Relaxed structures: AuSn2 with In on 5 of 16 Sn sites

The cell and atoms relaxed within their starting symmetry. The learned potential PET-MAD chose the sites of any additives.

The crystal (Au8In5Sn11), relaxed in r2SCAN:
24
Lattice="6.8611 -0.005 -0.0402 -0.0051 7.0601 -0.0001 -0.0686 -0.0002 12.3394" pbc="T T T"
In 4.473 1.795 0.934
In 5.822 5.319 0.923
Au 0.114 0.724 1.505
Au 3.333 4.293 1.458
In 0.852 3.306 2.196
Sn 2.646 6.888 2.19
Sn 4.262 3.483 3.966
Sn 6.006 7.041 3.965
Au 6.776 4.439 4.566
Au 3.475 0.92 4.679
Sn 2.422 5.432 5.12
Sn 0.949 1.928 5.25
In 5.784 5.245 7.053
Sn 4.353 1.765 7.185
Au 3.299 6.295 7.624
Au 0.01 2.764 7.696
Sn 2.507 3.726 8.325
In 0.79 0.181 8.372
Sn 4.216 0.049 10.158
Sn 5.949 3.551 10.165
Au 3.408 2.621 10.786
Au 6.727 6.142 10.766
Sn 2.37 5.141 11.313
Sn 0.906 1.611 11.394
